Relaxed structures from a DFT study of an adlayer of CH3O on Si-terminated Mo5Si3(110)

They can include metastable forms and reference structures, such as a clean host or a free molecule. Learned potentials proposed many of the starting structures, and made any amorphous part.

A slab (C13H39Mo30O13Si24), relaxed in rev-vdW-DF2 with the first 21 atoms held:
119
Lattice="10.0396 0 0 -0.743 10.012 0 0 0 25" pbc="T T F"
Si 9.141 0.834 6
Si 7.344 2.503 6
Si 5.547 4.172 6
Si 3.75 5.84 6
Si 1.953 7.509 6
Si 0.156 9.178 6
Mo 6.842 0.161 7.01
Mo 1.4 1.508 7.01
Mo 3.248 3.498 7.01
Mo 7.846 4.845 7.01
Mo -0.346 6.835 7.01
Mo 4.251 8.183 7.01
Si 4.121 0.834 7.129
Si 0.527 4.172 7.129
Si 6.973 7.509 7.129
Mo 8.93 2.409 8.058
Mo 5.758 2.597 8.058
Mo 5.335 5.746 8.058
Mo 2.164 5.935 8.058
Mo 1.741 9.083 8.058
Mo 8.61 9.272 8.058
Mo 4.281 9.998 9.329
Si 0.841 0.849 9.408
Si 7.465 0.858 9.355
Mo 3.259 1.667 9.43
Si 3.888 4.141 9.386
Si 7.176 4.19 9.354
Mo -0.347 5.008 9.437
Mo 7.856 6.676 9.362
Si 0.312 7.5 9.387
Mo 6.07 8.33 9.406
Mo 1.429 3.363 9.482
Si 3.615 7.498 9.455
Mo 8.616 9.283 10.635
Mo 8.985 2.473 10.726
Mo 5.845 2.6 10.777
Mo 5.265 5.705 10.808
Mo 1.724 9.067 10.808
Mo 2.176 5.881 10.852
Si 4.212 0.776 11.564
Si 6.936 7.466 11.637
Mo 7.755 4.868 11.676
Mo -0.489 6.979 11.701
Mo 6.835 0.165 11.777
Mo 1.304 1.23 11.9
Mo 3.564 3.823 11.906
Si 0.502 4.22 11.856
Mo 4.294 8.206 11.955
Si 9.1 0.801 12.582
Si 1.816 7.45 12.655
Si 7.496 2.586 12.789
O 3.325 1.639 12.859
O 1.392 3.222 13.048
O 9.451 5.181 13.044
Si 5.741 4.351 13.394
O 5.467 9.359 13.557
Si 3.276 5.453 13.803
O 4.173 6.922 13.845
O 9.423 8.154 13.756
H 3.911 0.016 13.983
C 3.922 1.109 14.048
Si 0.178 9.718 14.017
H 4.927 1.509 14.062
H 7.662 7.087 14.062
H 7.521 8.842 14.18
O 8.458 2.438 14.252
O 1.738 6.425 14.251
C 8.155 7.991 14.423
C 1.367 3.092 14.476
H 8.076 4.891 14.524
C 9.126 5.139 14.453
O 6.22 5.632 14.493
H 6.679 1.022 14.642
O 5.872 3.11 14.638
H 0.514 2.475 14.757
H 2.298 2.627 14.789
C 5.638 10 14.806
H 3.369 1.428 14.925
H 1.34 4.077 14.941
H 9.301 6.122 14.868
H -0.324 4.398 14.968
O 1.466 9.252 15.049
C 4.303 7.562 15.11
H 3.637 8.427 15.138
H 5.34 7.852 15.246
O 9.971 0.327 15.28
O 3.495 4.833 15.387
H 6.424 9.505 15.4
H 4.731 9.984 15.423
H 8.302 7.908 15.508
C 1.315 6.694 15.61
H 0.453 7.355 15.58
C 8.324 2.502 15.653
H 4.272 2.807 15.928
C 5.364 2.825 15.924
C 6.402 5.691 15.886
H 4.039 6.872 15.913
H 7.76 3.385 15.963
H 7.835 1.613 16.07
H 9.326 2.56 16.107
H 1.034 5.747 16.076
H 5.717 1.833 16.242
H 6.749 6.702 16.157
H 2.108 7.173 16.184
H 7.171 4.992 16.257
C 1.821 9.757 16.315
H 5.475 5.502 16.443
H 2.914 9.903 16.372
H 2.084 0.713 16.537
C 8.983 9.89 16.595
H 5.705 3.542 16.682
C 3.102 4.735 16.737
H 7.904 9.704 16.74
H 2.14 4.197 16.847
H -0.525 8.958 16.85
H 1.544 9.05 17.119
H 3.003 5.712 17.237
H -0.009 0.65 17.326
H 3.854 4.163 17.298

A slab (C13H39Mo30O13Si24), relaxed in rev-vdW-DF2 with the first 21 atoms held:
119
Lattice="10.0396 0 0 -0.743 10.012 0 0 0 25" pbc="T T F"
Si 9.141 0.834 6
Si 7.344 2.503 6
Si 5.547 4.172 6
Si 3.75 5.84 6
Si 1.953 7.509 6
Si 0.156 9.178 6
Mo 6.842 0.161 7.01
Mo 1.4 1.508 7.01
Mo 3.248 3.498 7.01
Mo 7.846 4.845 7.01
Mo -0.346 6.835 7.01
Mo 4.251 8.183 7.01
Si 4.121 0.834 7.129
Si 0.527 4.172 7.129
Si 6.973 7.509 7.129
Mo 8.93 2.409 8.058
Mo 5.758 2.597 8.058
Mo 5.335 5.746 8.058
Mo 2.164 5.935 8.058
Mo 1.741 9.083 8.058
Mo 8.61 9.272 8.058
Si 7.473 0.84 9.34
Mo 7.835 6.667 9.348
Mo 5.002 0.006 9.363
Si 0.821 0.832 9.42
Si 3.881 4.159 9.36
Si 7.177 4.184 9.388
Mo -0.367 5.04 9.358
Si 0.334 7.53 9.379
Si 3.609 7.509 9.446
Mo 6.045 8.338 9.374
Mo 3.247 1.669 9.478
Mo 1.414 3.366 9.474
Mo 8.897 2.453 10.709
Mo 8.643 9.207 10.685
Mo 5.825 2.566 10.784
Mo 5.261 5.69 10.862
Mo 2.179 5.966 10.86
Mo 1.775 9.101 10.863
Si 6.896 7.534 11.587
Mo 6.83 0.176 11.719
Si 4.173 0.82 11.713
Si 0.466 4.235 11.676
Mo 9.515 6.754 11.656
Mo 3.555 3.949 11.846
Mo 7.765 4.797 11.809
Mo 1.264 1.341 11.881
Mo 4.33 8.24 11.91
Si 9.12 0.742 12.572
Si 1.526 7.516 12.728
Si 7.461 2.536 12.845
O 3.2 1.866 12.858
O 1.183 3.349 13.033
O 8.435 6.112 13.314
O 5.44 9.258 13.428
Si 5.75 4.392 13.546
Si 3.227 5.561 13.784
O 4.185 6.978 13.831
H 5.797 1.14 14.159
H 9.562 3.712 14.157
C 3.162 2.052 14.282
C 0.584 3.538 14.314
O 1.764 6.621 14.298
H 7.326 8.07 14.254
Si 0.223 9.987 14.343
C 5.643 0.096 14.423
O 8.082 1.967 14.376
H 3.366 3.093 14.497
O 9.289 8.629 14.532
H 3.828 9.905 14.504
O 5.628 3.052 14.638
C 8.815 5.83 14.638
H 2.174 1.814 14.659
O 6.165 5.575 14.723
H -0.15 5.764 14.67
H 3.881 1.408 14.754
H 1.054 4.394 14.805
H 7.539 9.748 14.83
H 0.704 2.652 14.93
C 7.92 8.72 14.912
H 8.381 4.884 14.956
O 1.726 9.487 15.03
C 4.395 7.523 15.139
H 5.417 7.889 15.203
H 8.476 6.612 15.319
H 3.673 8.316 15.303
O 3.356 4.879 15.354
H 5.393 9.902 15.391
H 0.525 7.595 15.64
O 0.398 0.868 15.696
C 8.142 2.483 15.693
C 1.361 6.899 15.669
H 7.599 3.423 15.77
H 4.247 6.75 15.891
H 9.179 2.639 16.005
C 5.32 2.741 15.978
H 7.796 8.392 15.962
C 6.29 5.613 16.121
H 1.033 5.962 16.122
H 5.638 1.709 16.186
H 4.245 2.784 16.166
H 2.199 7.31 16.23
C 2.118 9.847 16.348
H 7.686 1.758 16.383
H 6.546 6.64 16.428
H 3.213 9.775 16.437
H 7.1 4.968 16.505
H 2.573 0.868 16.596
H 5.364 5.336 16.641
H 5.82 3.382 16.711
C 2.936 4.739 16.698
H 1.95 4.244 16.764
C 0.061 0.33 16.961
H -0.437 9.27 17.049
H 9.021 0.437 17.149
H 1.677 9.18 17.108
H 3.653 4.109 17.242
H 2.886 5.699 17.235
H 0.604 0.872 17.756

A slab (C13H39Mo30O13Si24), relaxed in rev-vdW-DF2 with the first 21 atoms held:
119
Lattice="10.0396 0 0 -0.743 10.012 0 0 0 25" pbc="T T F"
Si 9.141 0.834 6
Si 7.344 2.503 6
Si 5.547 4.172 6
Si 3.75 5.84 6
Si 1.953 7.509 6
Si 0.156 9.178 6
Mo 6.842 0.161 7.01
Mo 1.4 1.508 7.01
Mo 3.248 3.498 7.01
Mo 7.846 4.845 7.01
Mo -0.346 6.835 7.01
Mo 4.251 8.183 7.01
Si 4.121 0.834 7.129
Si 0.527 4.172 7.129
Si 6.973 7.509 7.129
Mo 8.93 2.409 8.058
Mo 5.758 2.597 8.058
Mo 5.335 5.746 8.058
Mo 2.164 5.935 8.058
Mo 1.741 9.083 8.058
Mo 8.61 9.272 8.058
Si 7.45 0.868 9.346
Mo 7.858 6.668 9.347
Si 0.835 0.857 9.398
Si 3.882 4.138 9.37
Si 7.154 4.172 9.351
Si 0.32 7.507 9.373
Si 3.62 7.496 9.433
Mo 6.072 8.334 9.399
Mo 4.27 9.999 9.368
Mo 3.268 1.664 9.469
Mo 1.433 3.362 9.49
Mo -0.35 5.006 9.452
Mo 8.614 9.286 10.627
Mo 8.954 2.463 10.719
Mo 5.825 2.571 10.836
Mo 5.272 5.682 10.797
Mo 2.182 5.908 10.837
Mo 1.734 9.103 10.813
Mo 7.826 4.895 11.623
Si 6.96 7.428 11.624
Mo 6.836 0.121 11.744
Si 4.2 0.756 11.691
Mo -0.474 7.003 11.663
Mo 1.261 1.285 11.869
Mo 3.538 3.861 11.883
Si 0.549 4.177 11.864
Mo 4.314 8.181 11.913
Si 9.094 0.749 12.578
Si 1.824 7.476 12.651
O 3.187 1.785 12.82
Si 7.492 2.533 12.768
O 9.433 5.298 12.993
O 1.196 3.299 13.241
O 5.486 9.117 13.427
Si 5.491 3.892 13.497
Si 3.266 5.466 13.825
O 9.343 8.275 13.911
O 4.227 6.874 13.96
H 7.349 7.74 14.018
Si 0.29 9.716 13.996
H 5.763 0.953 14.226
C 3.101 1.817 14.249
H 7.964 6.044 14.154
O 1.74 6.445 14.217
C 8.892 5.507 14.308
O 8.028 2.688 14.383
O 6.153 5.172 14.414
H 2.107 1.502 14.547
H 3.865 9.63 14.542
C 4.922 9.901 14.456
H 3.25 2.84 14.568
C 0.786 3.477 14.612
C 8.093 8.274 14.618
H 3.834 1.154 14.666
H -0.222 3.096 14.706
O 5.431 2.781 14.813
H 8.671 4.549 14.76
H 7.72 9.293 14.754
H 0.84 4.531 14.856
H 9.575 6.098 14.903
O 1.728 9.238 14.861
H 5.709 7.624 15.185
H 1.444 2.937 15.289
C 4.68 7.268 15.256
O 0.293 0.458 15.36
H 7.882 0.888 15.404
O 3.363 4.758 15.387
H 5.443 9.693 15.408
C 8.009 1.961 15.583
C 1.417 6.771 15.588
H 0.592 7.481 15.589
H 8.204 7.784 15.601
H 4.041 8.059 15.656
C 6.535 5.068 15.772
H 4.646 6.426 15.939
H 7.199 4.218 15.96
H 8.97 2.113 16.093
C 5.041 2.462 16.115
H 1.111 5.853 16.098
H 7.066 5.991 16.058
H 2.279 7.204 16.092
H 7.216 2.306 16.247
C 2.05 9.639 16.183
H 5.314 1.415 16.334
H 3.956 2.545 16.27
H 3.142 9.648 16.31
H 2.425 0.638 16.413
H 5.665 4.976 16.434
C -0.737 9.976 16.652
C 3.095 4.799 16.775
H -0.38 8.947 16.821
H 8.213 9.967 16.83
H 5.53 3.086 16.88
H 1.64 8.954 16.943
H 2.132 4.304 17.004
H 3.066 5.816 17.193
H 3.878 4.255 17.32
H 0.465 0.613 17.42

A slab (C14H42Mo30O14Si24), relaxed in rev-vdW-DF2 with the first 21 atoms held:
124
Lattice="10.0396 0 0 -0.743 10.012 0 0 0 25" pbc="T T F"
Si 9.141 0.834 6
Si 7.344 2.503 6
Si 5.547 4.172 6
Si 3.75 5.84 6
Si 1.953 7.509 6
Si 0.156 9.178 6
Mo 6.842 0.161 7.01
Mo 1.4 1.508 7.01
Mo 3.248 3.498 7.01
Mo 7.846 4.845 7.01
Mo -0.346 6.835 7.01
Mo 4.251 8.183 7.01
Si 4.121 0.834 7.129
Si 0.527 4.172 7.129
Si 6.973 7.509 7.129
Mo 8.93 2.409 8.058
Mo 5.758 2.597 8.058
Mo 5.335 5.746 8.058
Mo 2.164 5.935 8.058
Mo 1.741 9.083 8.058
Mo 8.61 9.272 8.058
Si 3.889 4.2 9.326
Si 0.28 7.506 9.349
Mo 5.023 0.012 9.414
Si 7.488 0.839 9.441
Si 0.751 0.862 9.419
Mo 1.425 3.343 9.432
Mo -0.368 4.998 9.38
Mo 7.881 6.68 9.371
Si 3.616 7.482 9.383
Mo 6.075 8.334 9.374
Mo 3.251 1.667 9.461
Si 7.235 4.196 9.457
Mo 5.767 2.622 10.746
Mo 1.718 9.112 10.667
Mo 5.361 5.677 10.806
Mo 2.065 5.929 10.787
Mo 8.652 9.272 10.771
Mo 8.877 2.428 10.886
Si 0.392 4.245 11.644
Si 7.008 7.503 11.582
Mo 3.31 3.633 11.686
Mo -0.432 6.817 11.71
Mo 4.302 8.234 11.726
Si 4.227 0.838 11.768
Mo 1.505 1.653 11.827
Mo 6.827 0.151 11.914
Mo 7.684 4.9 12.101
Si 3.796 5.957 12.702
Si 1.931 7.713 12.711
Si 9.393 0.732 12.751
O 3.146 0.598 13.132
Si 7.901 2.677 13.322
O 2.332 2.945 13.346
O 8.838 6.162 13.507
O 5.354 8.942 13.486
O 6.674 1.532 13.767
H 6.537 7.265 13.919
H 0.62 3.81 14.118
Si 6.137 4.833 14.283
C 6.29 8.259 14.317
H -0.413 8.375 14.293
C 1.671 3.624 14.385
O 4.49 5.84 14.357
O 1.655 7.99 14.36
H 7.238 8.817 14.368
C 3.538 0.883 14.486
H 4.284 1.682 14.5
H 2.158 4.592 14.579
H 0.61 9.786 14.579
H 0.492 6.085 14.709
O 8.575 3.028 14.838
C 9.448 5.929 14.775
C 0.506 8.716 14.797
H 3.205 9.962 14.903
O 5.401 3.506 14.994
C 6.717 1.028 15.114
H 2.659 1.175 15.073
H 9.222 4.914 15.107
H 5.896 0.323 15.246
H 3.745 7.577 15.233
H 7.672 0.519 15.304
H 1.695 3.003 15.295
H 5.883 8.15 15.333
H 9.858 1.531 15.538
C 3.982 6.546 15.518
H 9.028 6.643 15.499
O 6.779 5.631 15.632
H 6.608 1.869 15.803
C 9.252 2.382 15.9
H 3.552 3.617 15.933
H 3.063 6.051 15.869
H 0.405 8.576 15.883
C 4.616 3.513 16.175
H 4.756 6.515 16.292
H -0.123 3.114 16.387
H 8.553 2.012 16.664
H 4.754 2.548 16.695
H 7.155 3.986 16.882
H 4.89 4.317 16.875
C 7.209 5.085 16.862
H 8.125 8.391 16.896
H 8.257 5.372 17.054
H 2.305 8.416 17.109
H 3.496 9.687 17.504
O 2.272 0.235 17.719
H 6.591 5.485 17.689
C 2.536 9.24 17.804
C 8.481 8.554 17.925
H 9.322 7.866 18.117
O 8.847 9.924 18.078
H 2.57 2.795 18.214
H 1.3 4.009 18.566
H 7.664 8.31 18.623
Si 0.97 0.459 18.674
O 0.696 2.063 18.801
H 2.623 8.847 18.828
C 1.727 3.045 18.878
H 2.101 3.141 19.91
O 0.592 9.731 20.098
H 8.762 9.246 20.916
C -0.315 9.702 21.198
H 0.237 0.706 21.581
H 0.14 9.102 21.998

A slab (C14H42Mo30O14Si24), relaxed in rev-vdW-DF2 with the first 21 atoms held:
124
Lattice="10.0396 0 0 -0.743 10.012 0 0 0 25" pbc="T T F"
Si 9.141 0.834 6
Si 7.344 2.503 6
Si 5.547 4.172 6
Si 3.75 5.84 6
Si 1.953 7.509 6
Si 0.156 9.178 6
Mo 6.842 0.161 7.01
Mo 1.4 1.508 7.01
Mo 3.248 3.498 7.01
Mo 7.846 4.845 7.01
Mo -0.346 6.835 7.01
Mo 4.251 8.183 7.01
Si 4.121 0.834 7.129
Si 0.527 4.172 7.129
Si 6.973 7.509 7.129
Mo 8.93 2.409 8.058
Mo 5.758 2.597 8.058
Mo 5.335 5.746 8.058
Mo 2.164 5.935 8.058
Mo 1.741 9.083 8.058
Mo 8.61 9.272 8.058
Mo -0.367 5.041 9.341
Si 0.814 0.862 9.42
Si 7.429 0.853 9.356
Mo 3.242 1.646 9.356
Mo 1.455 3.368 9.443
Si 3.937 4.217 9.444
Si 7.146 4.229 9.442
Mo 7.861 6.675 9.388
Si 0.313 7.481 9.398
Mo 6.065 8.307 9.365
Mo 4.25 9.931 9.355
Si 3.638 7.437 9.464
Mo 8.606 9.285 10.646
Mo 5.723 2.53 10.748
Mo 8.917 2.485 10.682
Mo 1.691 8.991 10.857
Mo 2.297 5.946 10.992
Mo 5.304 5.723 11.099
Si 4.141 0.685 11.532
Si 0.443 4.397 11.562
Si 6.978 7.543 11.618
Mo 3.176 3.265 11.685
Mo 6.908 0.136 11.772
Mo 7.876 4.966 11.907
Mo -0.394 7.023 11.868
Mo 4.351 8.293 11.923
Mo 1.488 1.106 12.023
Si 9.178 0.839 12.532
O 1.043 3.393 12.795
O 6.414 1.984 12.88
Si 7.898 2.85 13.142
Si 3.615 5.217 13.102
Si 1.789 7.067 13.198
O 2.849 1.966 13.368
O 9.011 5.785 13.482
O 5.523 9.292 13.531
H 4.852 0.994 13.707
Si 6.072 5.218 13.731
O 3.05 8.147 13.677
H 4.808 2.785 13.791
C 5.426 1.903 13.898
H 7.675 7.615 13.949
O -0.472 8.416 13.867
C 0.655 3.546 14.14
H 9.672 3.891 14.136
H 7.764 9.368 14.068
Si 0.34 9.899 14.234
C 8.238 8.438 14.371
H 0.674 2.583 14.636
H 1.284 4.296 14.612
O 8.143 2.352 14.73
O 1.289 6.578 14.745
C 2.994 2.076 14.769
O 3.571 4.994 14.842
O 6.212 6.566 14.769
H 4.703 7.628 14.761
H 7.303 0.416 14.91
H 5.915 1.869 14.863
C 8.855 5.677 14.881
C 5.791 9.647 14.882
H 3.355 3.075 14.977
O 6.188 4.075 14.983
C 3.681 7.915 14.952
H 3.7 1.33 15.148
H 7.991 5.053 15.082
H 2.055 1.924 15.302
H -0.319 5.204 15.339
O 1.577 9.53 15.338
H 5.645 0.024 15.395
O 0.055 0.589 15.411
H 8.717 6.635 15.368
H 6.131 8.78 15.447
H 3.191 7.099 15.457
H 8.231 8.37 15.463
H 3.602 8.814 15.549
C 8.505 2.757 16.022
H 1.849 4.924 16.041
C 0.966 7.037 16.035
H 0.188 7.801 16.012
C 2.935 4.911 16.102
H 9.592 2.696 16.174
H 4.93 2.914 16.158
C 5.625 3.763 16.235
C 6.314 6.593 16.175
H 8.184 3.774 16.259
H 6.87 7.491 16.488
H 3.207 3.976 16.613
H 6.855 5.732 16.588
H 0.586 6.196 16.64
H 5.315 6.645 16.643
H 1.833 7.445 16.566
C 9.706 0.136 16.692
H 8.026 2.074 16.742
H 5.097 4.596 16.691
C 1.805 9.95 16.66
H 7.868 10.009 16.725
H 3.633 0.077 16.822
H 3.25 5.744 16.756
H 2.056 0.891 16.908
H 6.422 3.462 16.929
H -0.612 9.194 16.985
H 1.462 9.199 17.392
H 9.972 0.882 17.46

A slab (C14H42Mo30O14Si24), relaxed in rev-vdW-DF2 with the first 21 atoms held:
124
Lattice="10.0396 0 0 -0.743 10.012 0 0 0 25" pbc="T T F"
Si 9.141 0.834 6
Si 7.344 2.503 6
Si 5.547 4.172 6
Si 3.75 5.84 6
Si 1.953 7.509 6
Si 0.156 9.178 6
Mo 6.842 0.161 7.01
Mo 1.4 1.508 7.01
Mo 3.248 3.498 7.01
Mo 7.846 4.845 7.01
Mo -0.346 6.835 7.01
Mo 4.251 8.183 7.01
Si 4.121 0.834 7.129
Si 0.527 4.172 7.129
Si 6.973 7.509 7.129
Mo 8.93 2.409 8.058
Mo 5.758 2.597 8.058
Mo 5.335 5.746 8.058
Mo 2.164 5.935 8.058
Mo 1.741 9.083 8.058
Mo 8.61 9.272 8.058
Si 7.436 0.849 9.322
Si 7.192 4.2 9.34
Mo 7.887 6.687 9.336
Si 0.774 0.874 9.355
Mo 3.227 1.612 9.45
Si 3.871 4.177 9.353
Mo -0.304 5.035 9.4
Si 0.335 7.536 9.382
Mo 6.053 8.316 9.361
Mo 4.234 9.941 9.384
Mo 1.458 3.39 9.497
Si 3.58 7.435 9.508
Mo 5.83 2.543 10.733
Mo 8.82 2.477 10.745
Mo 8.629 9.323 10.665
Mo 5.262 5.678 10.864
Mo 1.698 8.971 11.011
Mo 2.208 5.905 11.142
Mo 6.841 0.082 11.626
Mo 7.827 4.971 11.611
Si 6.958 7.459 11.581
Si 4.111 0.73 11.669
Mo 1.201 1.373 11.731
Mo 3.662 3.611 11.746
Mo -0.441 6.964 11.658
Si 0.473 4.188 11.834
Mo 4.322 8.256 11.976
Si 8.967 0.907 12.709
O 3.185 1.794 12.913
O 9.448 5.256 12.965
O 1.06 3.145 13.108
O 5.546 3.031 13.192
Si 1.893 7.406 13.184
Si 0.311 9.474 13.3
O 5.558 9.132 13.435
O 9.239 8.141 13.498
H 5.163 1.054 13.601
Si 3.333 5.243 13.573
H 6.847 1.562 13.699
Si 6.717 4.238 13.673
C 5.819 1.848 13.933
H 7.28 8.622 13.861
O 3.208 8.251 13.968
H 9.325 2.852 14.146
H 7.692 6.951 14.183
C 0.365 2.759 14.291
C 8.049 7.98 14.268
O 8.698 0.647 14.371
C 3.219 1.778 14.353
C 9.505 5.288 14.402
H 0.592 1.717 14.475
H 3.542 0.787 14.686
H 2.23 1.988 14.716
H 3.871 2.566 14.729
H 0.505 5.172 14.673
O 1.177 7.089 14.679
H 8.894 4.488 14.754
O 2.36 4.606 14.849
H 9.121 6.228 14.754
C 5.511 9.498 14.805
H 6.884 0.342 14.949
O 7.503 3.347 14.947
O 0.542 9.803 14.944
H 5.699 2.02 15.008
H 0.691 3.357 15.138
Si 5.274 5.315 15.123
H 4.505 9.75 15.147
C 3.524 7.812 15.295
H 8.235 8.206 15.326
H 4.583 7.655 15.371
H 5.938 8.692 15.411
H 3.015 6.884 15.542
C 8.818 0.822 15.749
H 9.558 1.58 16.035
C 0.708 7.263 15.974
H -0.102 7.996 16.019
H 3.217 8.583 16.018
O 6.068 6.47 16.085
C 1.715 0.19 16.21
H 7.856 1.137 16.184
O 4.89 4.086 16.22
C 2.264 4.535 16.235
H 8.361 9.883 16.23
C 7.752 3.691 16.291
H 1.582 1.275 16.369
H 0.309 6.313 16.367
H 2.038 9.977 16.38
H 8.833 3.592 16.509
H 1.204 4.616 16.543
H 7.462 4.726 16.532
H 2.641 3.566 16.605
H 1.5 7.59 16.67
H 2.811 5.338 16.766
H 7.22 2.999 16.962
H 0.394 9.688 16.997
H 5.728 8.08 17.348
C 5.674 6.977 17.355
C 4.962 3.91 17.614
H 4.647 6.686 17.634
H 4.99 2.828 17.829
H 4.076 4.332 18.124
H 5.859 4.37 18.058
H 6.364 6.606 18.131

A slab (C14H42Mo30O14Si24), relaxed in rev-vdW-DF2 with the first 21 atoms held:
124
Lattice="10.0396 0 0 -0.743 10.012 0 0 0 25" pbc="T T F"
Si 9.141 0.834 6
Si 7.344 2.503 6
Si 5.547 4.172 6
Si 3.75 5.84 6
Si 1.953 7.509 6
Si 0.156 9.178 6
Mo 6.842 0.161 7.01
Mo 1.4 1.508 7.01
Mo 3.248 3.498 7.01
Mo 7.846 4.845 7.01
Mo -0.346 6.835 7.01
Mo 4.251 8.183 7.01
Si 4.121 0.834 7.129
Si 0.527 4.172 7.129
Si 6.973 7.509 7.129
Mo 8.93 2.409 8.058
Mo 5.758 2.597 8.058
Mo 5.335 5.746 8.058
Mo 2.164 5.935 8.058
Mo 1.741 9.083 8.058
Mo 8.61 9.272 8.058
Si 3.871 4.183 9.33
Si 7.172 4.178 9.346
Si 0.803 0.792 9.353
Si 7.474 0.878 9.413
Mo 3.231 1.64 9.41
Mo 1.397 3.334 9.426
Mo -0.353 4.992 9.439
Mo 7.896 6.703 9.37
Si 0.309 7.544 9.419
Si 3.598 7.494 9.365
Mo 6.093 8.344 9.402
Mo 4.996 0.005 9.546
Mo 5.308 5.754 10.7
Mo 8.954 2.522 10.826
Mo 5.701 2.585 10.751
Mo 2.132 5.875 10.761
Mo 8.609 9.364 10.765
Mo 1.762 9.054 10.93
Mo 3.214 3.372 11.561
Mo 7.833 4.957 11.59
Mo 1.349 1.408 11.699
Mo -0.365 6.955 11.747
Si 7.072 7.431 11.661
Mo 4.417 8.129 11.701
Mo 6.974 0.162 11.836
Si 0.565 4.2 11.909
Si 4.033 0.919 11.96
Si 7.141 2.607 12.71
Si 2.319 7.26 12.784
Si 9.116 1.027 12.923
O 1.604 3.18 13.089
O 9.515 5.136 13.063
O 5.462 8.868 13.323
Si 0.631 9.433 13.257
O 4.241 0.555 13.598
O -0.423 8.109 13.636
H 5.38 4.508 13.987
O 7.123 3.364 14.216
H 4.458 2.494 14.301
H 7.751 7.554 14.33
O 2.033 6.926 14.409
C 1.86 3.112 14.522
C 9.439 5.072 14.518
O 9.4 1.367 14.559
C 4.625 1.45 14.607
H 2.27 2.121 14.726
C 8.638 8.091 14.69
C 5.34 8.655 14.718
H 2.563 3.913 14.789
H 9.307 4.029 14.812
C 6.134 4.232 14.75
H 8.554 5.63 14.834
O 1.169 9.872 14.755
H 5.693 1.34 14.852
H 0.307 5.526 14.933
H 3.821 5.941 14.897
H 5.569 7.6 14.952
H 4.312 8.889 15.033
H 8.362 9.111 14.967
H 0.923 3.215 15.068
H 6.611 5.155 15.125
H 6.049 9.289 15.266
H 7.509 1.123 15.439
C 2.959 6.44 15.374
H 4.032 1.244 15.515
H 5.638 3.746 15.608
H 9.055 7.578 15.566
C 8.551 1.348 15.705
H 2.431 5.732 16.033
H 3.334 7.263 16.001
H 0.984 8.25 16.066
C 1.118 9.339 16.064
H 8.568 2.335 16.19
H 8.906 0.583 16.417
H 2.068 9.574 16.574
H 0.293 9.806 16.631
H 0.511 2.39 17.445
Si 7.293 6.678 17.587
H 1.529 3.841 17.721
O 9.492 4.138 17.712
H 4.691 5.125 17.656
C 0.596 3.328 18.011
O 7.602 8.295 17.951
O 0.654 6.447 18.07
Si 9.306 5.617 18.455
H 2.244 7.669 18.507
H 5.912 4.183 18.566
C 5.295 5.102 18.582
O 6.085 6.273 18.714
H 0.638 8.415 18.783
C 1.222 7.482 18.87
H 0.647 3.092 19.087
H 7.819 9.92 19.192
C 7.541 8.857 19.26
H 4.611 5.046 19.442
H 6.526 8.777 19.681
H 1.266 7.187 19.929
H 8.243 8.348 19.947
O 9.411 5.437 20.11
H 8.215 3.772 20.556
H 7.442 5.368 20.82
C 8.39 4.811 20.886
H 8.724 4.793 21.933
